Relaxed point defects in Zn4Te3Se (P-43m)

Each is one defect in a periodic cell, named by the atoms that it adds and removes. Nearby atoms may have rearranged, and its site needn't be the most stable one. Unless it was free, the lattice is the bulk crystal's, which may come from another functional.

Li in place of one Zn atom (LiSe12Te36Zn47, charge -1), relaxed in r2SCAN+rVV10:
96
Lattice="5.974 11.948 5.974 5.974 5.974 -11.948 -5.974 11.948 -5.974" pbc="T T T"
Te 0.002 14.954 -14.936
Zn 1.482 16.52 -13.41
Se 0.001 11.954 -11.95
Te 2.988 14.932 -11.953
Se 0.005 17.933 -11.961
Te 3.005 8.962 -11.945
Te 2.995 20.923 -11.948
Zn 4.57 10.489 -10.464
Zn 1.443 13.39 -10.51
Zn -1.424 16.496 -10.521
Zn 4.537 16.483 -10.523
Zn 1.441 19.366 -10.526
Zn 4.539 22.464 -10.513
Te 3.002 5.978 -8.962
Te 0.003 8.963 -8.965
Te 6.018 8.967 -8.954
Te 2.977 11.947 -8.96
Te 0.001 14.934 -8.972
Te 5.968 14.928 -8.965
Te 2.99 17.925 -8.967
Te 5.981 20.916 -8.959
Te 2.989 23.901 -8.957
Te -2.986 11.951 -8.948
Zn 4.567 7.461 -7.438
Zn 1.428 10.522 -7.4
Zn 7.383 10.514 -7.412
Zn -1.463 13.435 -7.383
Zn 4.527 13.38 -7.414
Zn 1.433 16.482 -7.423
Zn 7.405 16.479 -7.418
Zn 4.538 19.361 -7.418
Zn 1.437 22.46 -7.411
Zn 7.424 22.458 -7.398
Zn 4.546 25.35 -7.416
Te 2.985 2.99 -5.972
Se 0 5.981 -5.974
Te -2.985 8.981 -5.973
Te 2.977 8.96 -5.974
Se -0.012 11.958 -5.97
Se 5.961 11.959 -5.959
Te 2.985 14.941 -5.971
Te 8.939 14.916 -5.981
Se 0.017 17.933 -5.989
Se 5.976 17.926 -5.976
Te 2.997 20.915 -5.973
Te -2.979 14.942 -5.932
Li -4.609 13.323 -4.611
Zn -1.436 16.487 -4.567
Zn 10.501 16.48 -4.577
Zn 1.439 7.417 -4.532
Zn -1.461 10.547 -4.492
Zn 4.527 10.508 -4.542
Zn 1.423 13.392 -4.534
Zn 7.4 13.382 -4.533
Zn 4.54 16.487 -4.538
Zn 1.442 19.356 -4.55
Zn 7.426 19.362 -4.538
Zn 4.536 22.475 -4.528
Te 0.004 2.987 -2.971
Te -2.988 5.977 -2.99
Te 2.988 5.973 -2.998
Te -0.004 8.958 -2.987
Te 5.977 8.966 -2.99
Te -2.989 11.993 -2.989
Te 2.982 11.951 -2.984
Te 0.001 14.949 -2.98
Te 5.977 14.941 -2.978
Te -2.985 17.917 -2.987
Te 2.993 17.928 -2.987
Te -0.006 20.89 -3.01
Zn 1.485 4.515 -1.406
Zn -1.429 7.407 -1.43
Zn 4.535 7.406 -1.448
Zn 1.427 10.509 -1.438
Zn -1.447 13.366 -1.447
Zn 4.532 13.387 -1.437
Zn 1.436 16.49 -1.438
Zn 7.423 16.502 -1.44
Zn -1.445 19.357 -1.447
Zn 4.534 19.376 -1.43
Zn 1.4 22.454 -1.448
Se 0.004 5.963 0.003
Te 2.984 8.955 -0.007
Se 0.004 11.952 0.003
Se 5.974 11.952 0.001
Te 2.989 14.942 0.004
Se 0.004 17.935 0.003
Zn 1.438 7.399 1.436
Zn 4.532 10.505 1.43
Zn 1.433 13.384 1.431
Zn 4.551 16.483 1.447
Zn 1.441 19.381 1.439
Zn 7.413 13.388 1.45
Te 2.969 11.937 2.968
Zn 4.53 13.348 4.529
Se 5.912 11.884 5.91
